Relaxed structures from a DFT study of an O vacancy near the interface of orthorhombic Hf0.5Zr0.5O2(100) on amorphous SiO2

They can include metastable forms and reference structures, such as a clean host or a free molecule. Learned potentials proposed many of the starting structures, and made any amorphous part.

A periodic cell (Hf50O347Si74Zr50, charge -1, net moment 1 μB), relaxed in HSE06:
521
Lattice="11.3553 11.343 0 -11.2586 11.343 0 0 0 25.8547" pbc="T T T"
O -1.618 7.976 0.023
O -1.556 19.331 0.024
O -0.057 21.598 0.044
O -0.104 10.242 0.059
O 2.894 5.993 0.171
O 4.963 7.638 0.242
O -4.53 12.413 0.187
O 6.792 12.407 0.181
O 2.93 17.344 0.159
O 0.353 6.78 0.319
O -6.354 7.649 0.255
O 7.277 8.849 0.256
O -4.043 8.857 0.283
O -1.951 13.219 0.287
O 9.36 13.237 0.282
O 0.4 18.123 0.33
O -8.861 10.937 0.386
O 2.454 10.916 0.381
O -6.357 15.461 0.413
O 4.948 15.487 0.418
Zr -2.187 4.12 0.974
Hf 1.099 4.97 0.963
Zr -8.854 13.181 0.962
Zr 2.455 13.169 0.97
Zr -2.138 15.468 0.955
Hf 1.154 16.324 0.977
Hf -7.746 9.337 1.135
Hf 3.564 9.288 1.068
Zr -0.013 8.582 1.215
Zr 0.053 19.946 1.208
Zr 4.664 5.82 1.316
Zr -4.489 10.707 1.326
Zr 6.838 10.688 1.291
Zr 4.689 17.196 1.313
Hf -3.086 7.397 1.413
Hf -0.805 11.938 1.449
Hf 10.504 11.947 1.437
Hf -5.343 14.116 1.397
Hf 5.957 14.133 1.372
Hf -3.017 18.751 1.41
O -2.521 10.746 1.769
O 8.796 10.747 1.753
O -7.046 12.974 1.839
O 4.287 12.962 1.791
O -0.346 15.046 1.846
O -0.389 3.714 1.859
O -4.715 6.197 1.879
O 1.862 8.46 1.89
O -4.653 17.569 1.873
O 1.914 19.762 1.891
O 0.916 1.102 2.44
O 2.029 3.419 2.423
O -5.987 10.083 2.437
O 5.318 10.092 2.407
O -3.563 14.68 2.434
O 7.732 14.669 2.437
O 0.974 12.426 2.462
O 2.061 14.735 2.456
O -2.419 5.604 2.602
O -1.403 7.921 2.568
O -2.359 16.962 2.588
O -1.338 19.282 2.569
O 3.206 5.585 2.667
O -7.146 7.898 2.686
O 4.158 7.92 2.667
O -0.28 10.224 2.698
O 3.231 16.917 2.651
O -0.21 21.586 2.688
O -4.793 12.393 2.754
O 6.523 12.365 2.751
O 0.708 6.157 2.931
O 0.751 17.475 2.943
O -3.819 8.681 2.98
O 7.495 8.708 2.959
O -8.302 10.652 2.984
O 3.016 10.749 3.033
O 5.337 15.391 3.012
O -5.946 15.464 2.974
O -1.518 1.632 3.101
O -1.468 12.971 3.108
Zr 0.306 2.833 3.621
Zr 2.427 7.319 3.619
Zr 4.643 11.855 3.62
Zr 0.294 14.188 3.623
Zr -4.185 16.474 3.65
Zr 2.465 18.671 3.632
Zr -4.252 5.121 3.663
Zr -2.042 9.685 3.732
Zr 9.295 9.706 3.727
Zr -6.767 11.923 3.688
Hf 3.468 4.063 4.018
Hf -0.992 6.286 4.025
Hf -5.666 8.613 3.98
Hf 5.661 8.596 3.963
Hf -10.008 10.931 3.982
Hf 1.257 10.876 3.986
Hf -3.322 13.147 4.021
Hf 8.005 13.156 4.023
Hf 3.473 15.419 4.02
Hf -0.949 17.644 4.025
O -0.924 4.237 4.536
O -5.466 6.536 4.487
O 5.854 6.556 4.48
O 1.262 8.794 4.508
O -3.19 11.095 4.536
O 8.111 11.105 4.531
O 3.562 13.335 4.472
O -0.912 15.588 4.525
O 1.309 20.137 4.506
O 5.074 10.348 5.028
O 0.564 12.621 5.028
O -3.966 14.901 5.043
O 0.445 1.296 5.061
O 2.757 5.823 5.124
O -1.726 8.085 5.062
O -6.255 10.352 5.061
O 7.351 14.906 5.06
O 2.81 17.152 5.122
O -1.683 19.438 5.056
O 1.754 3.529 5.217
O -2.819 5.816 5.228
O 1.731 14.889 5.238
O -2.777 17.167 5.227
O -7.352 8.07 5.279
O 3.956 8.09 5.264
O -0.582 10.371 5.279
O 6.245 12.639 5.344
O -0.539 21.72 5.269
O -5.021 12.607 5.366
O 0.2 6.532 5.718
O -4.331 8.82 5.673
O 6.975 8.831 5.671
O -8.85 11.043 5.747
O 2.485 11.096 5.714
O -6.563 15.647 5.704
O 4.741 15.607 5.714
O 0.246 17.878 5.716
O -2.075 13.373 5.752
O 9.202 13.37 5.767
Zr -8.944 13.102 6.236
Zr -2.186 4.073 6.298
Zr 4.577 6.361 6.276
Zr 0.084 8.623 6.27
Zr -4.449 10.872 6.297
Zr 6.862 10.892 6.283
Zr 2.359 13.142 6.285
Zr -2.159 15.416 6.299
Zr 4.629 17.68 6.285
Zr 0.137 19.981 6.256
Hf -3.178 7.422 6.592
Hf -7.646 9.665 6.627
Hf 3.657 9.687 6.611
Hf -0.894 11.974 6.607
Hf 10.417 11.979 6.611
Hf -5.439 14.207 6.617
Hf -3.133 18.773 6.589
Hf 1.385 5.126 6.652
Hf 5.913 14.226 6.663
Hf 1.412 16.478 6.658
O -4.876 6.245 7.118
O 1.928 8.582 7.137
O -4.833 17.6 7.114
O 1.973 19.89 7.14
O -0.35 3.988 7.167
O -2.625 10.849 7.188
O 8.675 10.845 7.185
O -7.127 13.059 7.154
O 4.183 13.103 7.194
O -0.317 15.335 7.172
O 0.822 1.131 7.607
O -1.41 7.963 7.643
O 0.871 12.482 7.591
O -1.363 19.302 7.638
O 3.154 5.677 7.69
O -5.893 10.229 7.675
O 5.41 10.249 7.651
O -3.65 14.779 7.699
O 7.675 14.791 7.723
O 3.193 17.004 7.693
O -2.526 5.696 7.844
O -0.27 10.222 7.829
O -2.489 17.034 7.842
O -0.222 21.56 7.821
O 1.988 3.418 7.945
O -7.032 7.979 7.881
O 4.273 7.999 7.869
O 2.034 14.742 7.941
O -4.747 12.505 7.997
O 6.571 12.518 7.986
O 0.766 6.285 8.33
O -3.779 8.578 8.325
O 7.525 8.582 8.323
O 0.807 17.613 8.344
O -1.535 1.78 8.421
O -8.231 10.818 8.384
O 3.073 10.841 8.368
O -1.488 13.117 8.419
O -6.025 15.302 8.402
O 5.296 15.319 8.42
Zr 0.191 2.888 8.94
Zr -4.361 5.23 8.91
Zr 2.504 7.442 8.873
Zr -2.078 9.745 8.883
Zr 9.228 9.744 8.876
Zr 0.224 14.234 8.944
Zr -4.327 16.56 8.892
Zr 2.545 18.78 8.878
Zr -6.518 11.982 8.961
Zr 4.794 11.994 8.959
Hf -10.087 10.839 9.137
Hf 1.224 10.833 9.141
Hf -1.087 6.428 9.175
Hf -1.051 17.772 9.172
Hf 3.425 4.049 9.34
Hf -5.597 8.716 9.292
Hf 5.71 8.717 9.283
Hf -3.334 13.279 9.337
Hf 7.985 13.283 9.348
Hf 3.475 15.392 9.345
O -5.594 6.622 9.691
O 5.706 6.62 9.679
O 1.223 8.782 9.656
O 1.268 20.125 9.655
O -0.979 4.369 9.826
O -0.936 15.711 9.827
O -2.993 11.293 9.981
O 8.312 11.294 9.975
O -7.718 13.321 9.987
O 3.592 13.324 9.995
O 0.639 1.226 10.109
O 0.696 12.57 10.097
O -1.694 8.168 10.231
O 5.175 10.481 10.241
O -1.652 19.511 10.228
O 2.737 5.84 10.251
O -6.134 10.481 10.255
O 2.786 17.18 10.256
O -2.883 5.987 10.399
O -0.583 10.391 10.361
O -3.952 15.06 10.399
O 7.358 15.065 10.413
O -2.843 17.327 10.392
O -0.538 21.733 10.356
O 3.9 8.215 10.546
O 1.615 3.552 10.63
O -7.407 8.213 10.555
O -5.056 12.81 10.64
O 6.25 12.813 10.635
O 1.659 14.897 10.628
O -4.273 8.977 10.942
O 7.028 8.976 10.939
O 0.021 6.572 11.005
O -6.587 15.664 11.043
O 4.716 15.664 11.048
O 0.062 17.915 11.006
O -2.142 2.232 11.142
O -9.032 10.862 11.12
O 2.28 10.862 11.117
O -2.095 13.574 11.138
Zr 4.464 6.418 11.436
Zr 0.133 8.681 11.44
Zr 4.511 17.761 11.444
Zr 0.179 20.024 11.437
Zr -2.255 4.294 11.487
Zr -9.08 12.908 11.507
Zr 2.227 12.909 11.507
Zr -2.213 15.635 11.482
Zr -4.564 10.983 11.684
Zr 6.744 10.983 11.678
Hf -1.281 11.771 11.656
Hf 10.033 11.772 11.655
Hf 1.238 5.278 11.842
Hf -3.066 7.575 11.828
Hf 1.279 16.622 11.845
Hf -3.021 18.916 11.821
O 6.39 6.401 12.147
Hf -5.349 14.405 12.101
Hf 5.959 14.409 12.106
O -4.915 6.401 12.153
O 1.82 8.264 12.291
Hf -7.955 9.52 12.306
Hf 3.357 9.517 12.302
O 1.864 19.609 12.292
O -0.438 4.009 12.512
O -0.395 15.351 12.516
O 0.272 1.5 12.601
O -2.851 11.149 12.599
O 8.456 11.15 12.592
O 0.318 12.844 12.595
O 3.009 5.836 12.822
O 3.049 17.183 12.825
O -1.412 8.205 12.88
O -0.345 10.352 12.939
O -1.369 19.548 12.875
O -0.3 21.694 12.936
O -2.52 5.825 12.988
O -7.795 12.359 12.968
O 3.511 12.365 12.971
O -2.475 17.168 12.98
O -6.145 10.416 13.083
O 5.162 10.421 13.078
O -5.18 12.632 13.14
O 6.127 12.635 13.137
O -6.683 7.759 13.181
O 4.624 7.763 13.171
O -3.806 15.177 13.222
O 7.503 15.178 13.229
O 1.893 3.295 13.268
O 1.938 14.637 13.274
Si 0.282 2.886 13.405
Si 0.327 14.226 13.407
O -4.01 8.31 13.524
O 7.295 8.31 13.519
Si -5.192 7.264 13.564
Si 6.113 7.264 13.558
O -6.726 14.781 13.568
O 4.581 14.787 13.572
O 0.805 5.868 13.764
Si -6.475 11.871 13.779
Si 4.833 11.875 13.778
O 0.846 17.212 13.767
Si -0.972 9.301 14.014
Si -0.932 20.645 14.01
Si -3.489 5.18 14.14
Si -3.443 16.523 14.132
O -8.599 9.879 14.177
O 2.715 9.879 14.172
Si 2.279 6.144 14.31
Si 2.319 17.491 14.314
Si 3.165 3.529 14.375
Si 3.213 14.876 14.379
O -4.811 6.05 14.611
O -4.766 17.392 14.604
O 0.307 8.75 14.816
O 0.345 20.097 14.818
O -0.267 2.695 14.861
O -0.222 14.023 14.863
O -2.099 9.612 15.134
O 9.195 9.613 15.125
O 2.896 4.909 15.162
O 2.53 7.46 15.187
Si 1.878 8.948 15.171
O 2.94 16.256 15.165
O 2.565 18.806 15.194
Si 1.915 20.296 15.177
O -6.508 12.028 15.407
O 4.802 12.032 15.406
O -2.618 5.006 15.488
O -8.398 13.719 15.475
O 2.917 13.727 15.484
O -2.568 16.35 15.477
O 0.406 11.649 15.998
O -10.908 11.653 15.98
Si -0.244 1.787 16.193
Si -0.202 13.121 16.2
Si -7.164 13.186 16.364
Si 4.153 13.19 16.368
O -1.793 7.365 16.464
O -6.203 14.498 16.537
O 5.12 14.497 16.547
O -1.75 18.712 16.455
Si -2.086 8.956 16.629
O -1.754 12.933 16.605
O 9.56 12.947 16.599
Si -2.053 20.3 16.621
Si -1.907 5.779 16.732
O 1.792 9.562 16.69
Si -1.862 17.126 16.722
O 1.822 20.914 16.695
O -0.511 5.026 17.06
O -0.469 16.37 17.06
Si 0.583 21.853 17.145
Si 0.558 10.498 17.152
O 0.546 2.654 17.304
O 0.58 13.993 17.313
O -3.771 14.415 17.333
O -3.507 9.164 17.433
O 7.784 9.158 17.428
O -0.845 9.687 17.393
O 7.546 14.409 17.359
O -0.818 21.04 17.385
Si -5.232 14.923 17.755
Si 6.086 14.922 17.769
O -7.597 12.751 17.87
O 3.72 12.755 17.876
Si -2.564 13.517 17.868
Si 8.762 13.514 17.877
Si -0.218 3.825 18.12
O -2.686 5.57 18.116
Si -0.186 15.168 18.122
O -2.65 16.92 18.101
O -5.181 16.498 18.153
O 6.138 16.498 18.163
O 0.875 11.318 18.515
O -10.489 11.354 18.502
O -1.557 3.101 18.714
O -3.169 12.288 18.705
O 8.181 12.27 18.705
O -1.532 14.45 18.706
Si -4.218 8.922 18.899
Si 7.072 8.919 18.895
Si -3.977 5.813 19.015
O -5.712 14.088 19.048
Si -3.939 17.155 19.003
O 5.599 14.091 19.063
O -5.83 9.062 19.195
O 5.46 9.062 19.191
O 0.67 4.339 19.338
O -3.988 7.386 19.292
O 7.301 7.383 19.29
Si -7.022 13.192 19.339
Si 4.29 13.193 19.348
O 0.698 15.679 19.345
O 1.286 6.898 19.702
O 1.346 18.232 19.693
O -3.503 9.959 19.912
O 7.784 9.955 19.91
Si 0.327 10.94 19.988
Si -2.799 11.404 19.999
Si 8.509 11.389 20.011
O 0.655 20.709 20.022
Si 0.371 22.279 19.983
O 0.564 9.365 20.085
O -1.226 11.238 20.101
O -6.576 11.874 20.13
O 4.735 11.874 20.138
O 10.074 11.187 20.166
O -3.854 5.077 20.439
Si 1.172 5.433 20.381
O -8.199 8.7 20.433
O 3.089 8.717 20.43
O -7.971 14.005 20.387
O 3.341 14.003 20.398
O -3.803 16.409 20.42
Si 1.21 16.774 20.383
Si 1.554 8.228 20.589
Si -6.596 8.793 20.624
Si 4.694 8.794 20.619
Si 1.615 19.568 20.569
O 2.643 5.092 20.917
O 2.674 16.424 20.928
O -10.249 11.756 21.143
O 1.041 11.767 21.157
O -6.176 15.681 21.233
O 5.12 15.702 21.244
O -3.256 12.213 21.293
O 8.031 12.22 21.284
Si 3.566 3.896 21.436
O -6.076 7.459 21.38
O 5.205 7.451 21.367
Si 3.609 15.24 21.448
O 0.202 5.516 21.678
O 5.067 9.943 21.702
O -6.23 9.95 21.7
Si -6.573 11.515 21.713
Si 4.728 11.51 21.72
Si -4.671 15.955 21.702
Si 6.625 15.967 21.717
O 0.239 16.877 21.677
O 1.068 7.935 22.108
O 1.092 19.303 22.082
O -4.012 14.6 22.257
O 7.272 14.602 22.263
O -7.991 11.763 22.383
O 3.307 11.758 22.384
Si -4.013 13.006 22.44
Si 7.283 13.008 22.441
O -5.513 12.42 22.524
O 5.788 12.409 22.539
Si -9.564 11.981 22.575
Si 1.736 11.983 22.585
Si 0.465 6.615 22.849
O -4.746 17.111 22.834
Si 0.507 17.984 22.84
O -4.802 5.774 22.857
Si -5.826 7.034 22.927
Si 5.479 7.018 22.907
O 3.348 3.656 23.026
O 3.394 14.998 23.038
O 1.386 2.114 23.159
O 1.429 13.458 23.173
O 4.108 6.665 23.664
O -0.894 6.755 23.701
O -10.07 10.908 23.684
O 1.23 10.905 23.693
O 4.15 18.041 23.673
O -0.848 18.116 23.7
O -5.127 8.231 23.787
O 6.182 8.213 23.763
O -3.19 12.74 23.807
O 8.122 12.749 23.801
O 1.636 6.214 23.867
O 1.682 17.599 23.856
Si 2.493 2.839 24.142
Si 2.538 14.181 24.154
Si 2.85 6.932 24.684
Si 2.888 18.315 24.69
O -7.959 13.078 24.979
O 3.344 13.07 24.982
O 2.691 8.461 25.171
O 2.724 19.834 25.194
Si -1.109 6.437 25.294
Si -5.428 8.688 25.294
Si 5.892 8.669 25.27
Si -10.163 11.094 25.273
Si 1.141 11.083 25.282
Si -3.337 13.245 25.31
Si 7.975 13.253 25.303
Si -1.052 17.788 25.292
O 1.857 3.577 25.49
O -0.621 4.796 25.549
O 1.911 14.913 25.511
O -0.565 16.144 25.545
O 5.221 10.093 25.649
O -6.098 10.111 25.682
O -3.81 14.749 25.664
O 7.488 14.751 25.664
O 0.585 1.217 25.782
O -2.656 5.891 25.845
O 0.636 12.548 25.797
O -2.601 17.245 25.835
